Relaxed crystal structures

HgAl2Se4 (Fd-3m), relaxed in HSE06:
{"group": "Fd-3m", "origin": 2, "cell": {"a": 10.867}, "sites": [["Hg", "8a", 0.125, 0.125, 0.125], ["Al", "16d", 0.5, 0.5, 0.5], ["Se", "32e", 0.2642, 0.2642, 0.2642]]}

HgAl2Se4 (I-4), relaxed in HSE06:
{"group": "I-4", "cell": {"a": 5.813, "c": 10.839}, "sites": [["Hg", "2a", 0, 0, 0], ["Al", "2b", 0, 0, 0.5], ["Al", "2c", 0, 0.5, 0.25], ["Se", "8g", 0.2707, 0.2695, 0.137]]}

TlAlSe2 (I4/mcm), relaxed in HSE06:
{"group": "I4/mcm", "cell": {"a": 8.19, "c": 6.388}, "sites": [["Tl", "4a", 0, 0, 0.25], ["Al", "4b", 0, 0.5, 0.25], ["Se", "8h", 0.1565, 0.6565, 0]]}

Cd2AlSbSe2 (Imm2), relaxed in HSE06:
{"group": "Imm2", "cell": {"a": 4.346, "b": 12.856, "c": 6.21}, "sites": [["Al", "2a", 0, 0, 0], ["Cd", "4d", 0, 0.3359, 0.0251], ["Sb", "2b", 0, 0.5, 0.7383], ["Se", "4d", 0, 0.1589, 0.7857]]}

Zn2AlSbSe2 (Imm2), relaxed in HSE06:
{"group": "Imm2", "cell": {"a": 4.19, "b": 12.367, "c": 5.835}, "sites": [["Al", "2a", 0, 0, 0], ["Zn", "4d", 0, 0.3304, 0.0262], ["Sb", "2b", 0, 0.5, 0.7637], ["Se", "4d", 0, 0.1666, 0.7725]]}

Cd2AlSbSe2 (Pmn21), relaxed in HSE06:
{"group": "Pmn2_1", "cell": {"a": 4.35, "b": 12.949, "c": 6.168}, "sites": [["Al", "2a", 0, 0.9126, 0], ["Sb", "2a", 0, 0.0779, 0.7452], ["Cd", "2a", 0, 0.2408, 0.0374], ["Se", "2a", 0, 0.4182, 0.8118], ["Cd", "2a", 0, 0.5843, 0.0652], ["Se", "2a", 0, 0.7503, 0.8005]]}

Hg2AlPSe2 (Imm2), relaxed in HSE06:
{"group": "Imm2", "cell": {"a": 4.082, "b": 12.674, "c": 5.988}, "sites": [["Al", "2a", 0, 0, 0], ["Hg", "4d", 0, 0.3572, 0.986], ["P", "2b", 0, 0.5, 0.7065], ["Se", "4d", 0, 0.1593, 0.7782]]}

Hg2AlPSe2 (Cmc21), relaxed in HSE06:
{"group": "Cmc2_1", "cell": {"a": 12.627, "b": 7.241, "c": 6.793}, "sites": [["Hg", "8b", 0.1451, 0.3069, 0.98], ["Al", "4a", 0, 0.1612, 0.4776], ["P", "4a", 0, 0.1307, 0.8251], ["Se", "8b", 0.1568, 0.3271, 0.3752]]}

Hg2AlPSe2 (Cc), relaxed in HSE06:
{"group": "Cc", "cell": {"a": 7.264, "b": 12.653, "c": 7.127, "beta": 109.19}, "sites": [["Al", "4a", 0, 0.0793, 0], ["Hg", "4a", 0.0359, 0.4214, -0.0062], ["Hg", "4a", -0.0087, 0.7772, 0], ["P", "4a", 0.8936, 0.9348, 0.148], ["Se", "4a", 0.3516, 0.0888, 0.1008], ["Se", "4a", 0.8831, 0.2404, 0.1027]]}

Hg2AlPSe2 (Cc), relaxed in HSE06:
{"group": "Cc", "cell": {"a": 7.228, "b": 12.71, "c": 7.25, "beta": 108.89}, "sites": [["Al", "4a", 0, 0.0806, 0], ["Hg", "4a", 0.9388, 0.439, 0.9618], ["Hg", "4a", 0.9703, 0.7442, -0.0169], ["Se", "4a", 0.8749, 0.9318, 0.1393], ["P", "4a", 0.3403, 0.0922, 0.111], ["Se", "4a", 0.8703, 0.2379, 0.0965]]}
